Relaxed structures from a DFT study of Al vacancy in ScAl (Pm-3m)

They can include metastable forms and reference structures, such as a clean host or a free molecule. Learned potentials proposed many of the starting structures, and made any amorphous part.

A periodic cell (Al53Sc54), relaxed in r2SCAN:
107
Lattice="10.111 10.111 0 10.111 0 10.111 10.111 -10.111 0" pbc="T T T"
Al 6.758 -6.76 0
Al 10.111 -6.733 0
Al 6.74 -3.37 -0.001
Al 10.11 -3.373 -0.001
Al 13.48 -3.37 0
Al 6.737 0.001 -0.001
Al 10.11 0.001 -0.001
Al 13.483 0 -0.001
Al 16.843 0 0
Al 3.351 3.352 0
Al 6.74 3.37 -0.001
Al 10.11 3.372 -0.001
Al 13.481 3.37 -0.001
Al 10.11 6.733 -0.001
Al 6.759 6.759 -0.001
Sc 11.727 -8.495 1.615
Sc 18.606 -1.616 1.615
Sc 18.605 1.616 1.616
Sc 11.727 8.495 1.615
Sc 8.423 -5.056 1.687
Sc 11.798 -5.056 1.687
Sc 15.166 -5.055 1.685
Sc 5.054 -1.687 1.687
Sc 8.427 -1.682 1.682
Sc 11.793 -1.683 1.682
Sc 15.167 -1.688 1.687
Sc 5.054 1.688 1.687
Sc 8.428 1.683 1.682
Sc 11.794 1.683 1.682
Sc 15.166 1.688 1.687
Sc 8.423 5.056 1.687
Sc 11.798 5.056 1.687
Sc 15.166 5.056 1.685
Al 13.454 -6.767 3.343
Al 16.878 -3.343 3.343
Al 16.878 3.344 3.343
Al 13.454 6.768 3.343
Al 10.111 -6.76 3.351
Al 6.744 -3.367 3.366
Al 10.11 -3.37 3.369
Al 13.477 -3.366 3.366
Al 3.351 0 3.351
Al 6.74 0 3.37
Al 10.11 0 3.372
Al 13.481 0 3.37
Al 16.87 0 3.351
Al 20.222 0 3.378
Al 6.744 3.367 3.366
Al 10.111 3.37 3.369
Al 13.477 3.367 3.366
Al 10.111 6.76 3.351
Sc 15.166 -8.426 5.055
Sc 11.796 -5.055 5.055
Sc 15.166 -5.055 5.055
Sc 18.537 -5.055 5.055
Sc 8.423 -1.687 5.056
Sc 11.798 -1.688 5.056
Sc 15.166 -1.686 5.055
Sc 18.534 -1.688 5.054
Sc 21.909 -1.688 5.055
Sc 8.423 1.688 5.055
Sc 11.798 1.688 5.055
Sc 15.166 1.685 5.055
Sc 18.534 1.688 5.054
Sc 21.909 1.688 5.054
Sc 11.796 5.056 5.055
Sc 15.166 5.056 5.055
Sc 18.536 5.056 5.055
Sc 15.166 8.426 5.055
Al 16.855 -3.367 6.744
Al 20.221 -3.37 6.741
Al 23.588 -3.366 6.744
Al 10.11 0.001 6.731
Al 16.851 0 6.74
Al 20.221 0 6.738
Al 23.592 -0.001 6.74
Al 16.855 3.367 6.744
Al 20.221 3.37 6.74
Al 23.588 3.367 6.744
Al 16.878 -6.768 6.767
Al 10.11 -3.352 6.759
Al 13.454 -3.344 6.767
Al 6.759 0 6.759
Al 13.462 0.001 6.759
Al 13.454 3.344 6.767
Al 10.111 3.351 6.759
Al 16.878 6.767 6.767
Sc 15.166 -5.056 8.425
Sc 18.534 -5.057 8.423
Sc 21.909 -5.056 8.423
Sc 15.166 -1.688 8.422
Sc 18.539 -1.683 8.428
Sc 21.904 -1.683 8.428
Sc 25.278 -1.688 8.423
Sc 15.165 1.688 8.423
Sc 18.538 1.683 8.427
Sc 21.904 1.683 8.427
Sc 25.278 1.688 8.423
Sc 15.166 5.056 8.425
Sc 18.534 5.056 8.423
Sc 21.909 5.056 8.423
Sc 18.605 -8.495 8.495
Sc 11.726 -1.616 8.494
Sc 11.726 1.616 8.495
Sc 18.605 8.495 8.494
Al 13.462 -3.351 10.11
Al 13.49 0 10.11

A periodic cell (Al53Sc54), relaxed in r2SCAN:
107
Lattice="10.111 10.111 0 10.111 0 10.111 10.111 -10.111 0" pbc="T T T"
Al 6.686 -6.671 0
Al 3.416 -3.4 0
Al 6.709 -3.378 0.017
Al 16.814 -3.384 0.033
Sc 10.247 -9.951 0.136
Al 13.22 -6.977 0.219
Al 10.266 -6.934 0.155
Al 3.154 0.179 0.154
Sc 8.488 -5.091 1.686
Sc 15.062 -5.136 1.674
Sc 11.768 -4.913 1.657
Sc 8.391 -1.696 1.681
Sc 15.187 -1.651 1.674
Sc 4.996 -1.599 1.686
Sc 11.781 -1.622 1.67
Sc 5.173 1.681 1.657
Sc 8.465 1.694 1.67
Sc 11.776 1.689 1.664
Sc 15.127 1.681 1.656
Sc 18.373 1.727 1.702
Sc 11.768 5.041 1.656
Sc 8.436 5.101 1.674
Sc 15.16 5.073 1.698
Sc 11.814 8.287 1.703
Sc 18.55 -1.647 1.758
Al 13.22 -9.867 3.108
Al 10.33 -6.978 3.108
Al 13.231 -6.967 3.119
Al 20.377 0.18 3.153
Al 16.802 -3.396 3.349
Al 6.729 -3.358 3.368
Al 20.223 -3.4 3.415
Al 10.105 -3.301 3.39
Al 13.466 -3.304 3.355
Al 6.785 0.019 3.39
Al 10.065 -0.022 3.379
Al 13.498 -0.001 3.386
Al 16.797 0.025 3.415
Al 6.783 3.38 3.354
Al 10.086 3.41 3.386
Al 13.473 3.386 3.361
Al 16.793 3.396 3.371
Al 13.482 6.706 3.371
Sc 15.062 -8.412 4.95
Sc 11.786 -5.136 4.95
Sc 15.069 -5.129 4.957
Sc 18.56 -1.638 5.012
Sc 21.909 -1.599 4.996
Sc 11.768 1.681 5.016
Sc 15.16 1.723 5.048
Sc 18.598 1.711 4.996
Sc 18.592 5 4.975
Sc 11.81 5.073 5.048
Sc 15.087 8.505 4.976
Sc 18.492 -5.026 5.06
Sc 8.397 -1.69 5.097
Sc 11.786 -1.651 5.076
Sc 15.172 -1.706 5.06
Sc 8.436 1.699 5.075
Sc 15.165 5.078 5.053
Sc 21.88 1.681 5.173
Al 16.814 -10.053 6.702
Al 16.802 -6.737 6.69
Al 20.223 -6.671 6.686
Al 10.144 -3.384 6.702
Al 13.461 -3.396 6.69
Al 16.803 -3.395 6.691
Al 20.24 -3.378 6.708
Al 13.527 0.025 6.686
Al 16.82 0.042 6.708
Al 13.482 3.396 6.681
Al 16.84 3.393 6.728
Al 16.801 6.713 6.689
Al 13.48 6.753 6.728
Al 10.086 0 6.815
Al 20.19 -0.008 6.787
Al 23.613 0.019 6.785
Al 20.217 3.415 6.785
Al 23.577 3.38 6.782
Sc 11.814 1.727 8.261
Sc 18.551 -8.328 8.439
Sc 18.561 -5.075 8.449
Sc 15.171 -5.026 8.38
Sc 18.47 -1.728 8.358
Sc 21.904 -1.696 8.39
Sc 25.32 -1.69 8.396
Sc 11.87 -1.647 8.439
Sc 15.123 -1.638 8.449
Sc 18.502 1.706 8.39
Sc 25.298 1.699 8.435
Sc 18.509 5.122 8.397
Sc 21.897 5.101 8.435
Sc 18.51 8.423 8.398
Sc 21.909 -5.091 8.487
Sc 15.107 1.711 8.487
Sc 21.892 1.694 8.464
Sc 15.087 5 8.48
Al 20.158 -0.04 10.046
Al 20.19 -3.299 10.078
Al 23.613 -3.301 10.105
Al 16.899 -0.008 10.078
Al 23.602 -0.022 10.064
Al 27.038 0 10.086
Al 16.897 3.415 10.105
Al 20.176 3.404 10.065
Al 23.608 3.41 10.086
Al 20.198 6.841 10.086

A periodic cell (Al53Sc54), relaxed in r2SCAN:
107
Lattice="10.111 10.111 0 10.111 0 10.111 10.111 -10.111 0" pbc="T T T"
Al 6.78 -3.451 0.04
Al 16.802 -3.422 0.035
Al 10.129 3.332 0.015
Al 13.465 3.35 0.016
Al 6.802 3.431 0.032
Al 16.809 3.424 0.05
Al 13.434 6.8 0.046
Al 3.231 0.029 0.138
Al 10.201 6.918 0.087
Sc 10.349 -9.97 0.235
Al 10.306 -6.993 0.191
Al 13.174 -7.093 0.306
Sc 5.073 -1.654 1.622
Sc 5.204 1.645 1.621
Sc 8.558 -5.143 1.696
Sc 15.037 -5.143 1.67
Sc 11.797 -4.918 1.683
Sc 8.388 -1.669 1.687
Sc 15.206 -1.669 1.679
Sc 18.522 -1.655 1.744
Sc 11.797 -1.608 1.683
Sc 11.797 1.61 1.683
Sc 18.39 1.646 1.745
Sc 8.443 1.653 1.691
Sc 15.152 1.653 1.674
Sc 8.491 5.095 1.665
Sc 11.797 5.078 1.683
Sc 15.104 5.096 1.7
Al 11.796 8.33 1.684
Sc 13.245 -9.97 3.131
Al 10.42 -7.093 3.06
Al 13.289 -6.993 3.175
Al 20.363 0.031 3.228
Al 16.815 -3.451 3.325
Al 6.793 -3.422 3.33
Al 6.785 3.424 3.316
Al 16.793 3.431 3.334
Al 10.159 6.798 3.321
Al 13.394 6.918 3.279
Al 10.098 -3.292 3.382
Al 13.486 -3.293 3.372
Al 6.696 -0.002 3.427
Al 10.055 -0.038 3.426
Al 10.129 3.35 3.351
Al 13.466 3.332 3.351
Al 13.569 -0.036 3.455
Al 16.777 -0.009 3.471
Sc 11.784 -5.143 4.922
Sc 15.118 -8.345 5.004
Sc 15.091 -5.128 4.977
Sc 18.571 -5.034 5.02
Sc 18.556 -1.706 5.035
Sc 11.789 1.653 5.037
Sc 18.574 1.728 5.017
Sc 18.636 4.954 4.955
Sc 11.815 5.095 4.989
Sc 15.106 5.125 4.992
Sc 15.152 8.389 5.037
Sc 15.225 -1.78 5.111
Sc 8.368 -1.719 5.112
Sc 11.793 -1.669 5.092
Sc 21.847 -1.655 5.069
Sc 8.41 1.724 5.071
Sc 15.206 1.762 5.092
Sc 21.846 1.645 5.201
Al 16.853 -10.059 6.739
Al 16.852 -6.665 6.739
Al 13.44 -3.451 6.7
Al 16.853 -3.512 6.739
Al 10.15 -3.422 6.687
Al 13.585 -0.009 6.662
Al 16.853 0.012 6.739
Al 23.652 -0.003 6.692
Al 10.165 3.424 6.696
Al 13.449 3.431 6.678
Al 16.853 3.505 6.739
Al 16.853 6.589 6.739
Al 20.266 -3.451 6.777
Al 23.556 -3.422 6.79
Al 10.054 -0.002 6.785
Al 20.12 -0.009 6.814
Al 20.257 3.431 6.799
Al 23.541 3.424 6.782
Sc 11.859 1.645 8.276
Sc 18.481 -1.779 8.366
Sc 11.858 -1.654 8.407
Sc 15.149 -1.706 8.442
Sc 21.913 -1.669 8.385
Sc 25.337 -1.719 8.365
Sc 21.917 1.653 8.44
Sc 25.296 1.724 8.407
Sc 18.5 1.762 8.385
Sc 18.554 8.389 8.44
Sc 18.587 -8.345 8.473
Sc 18.614 -5.128 8.5
Sc 15.133 -5.033 8.458
Sc 15.131 1.728 8.46
Sc 15.069 4.954 8.522
Sc 18.599 5.125 8.485
Sc 21.891 5.096 8.488
Sc 21.921 -5.143 8.555
Al 16.929 -0.009 10.006
Al 20.136 -0.036 10.022
Al 20.219 -3.293 10.105
Al 23.608 -3.292 10.095
Al 23.65 -0.038 10.052
Al 27.01 -0.003 10.051
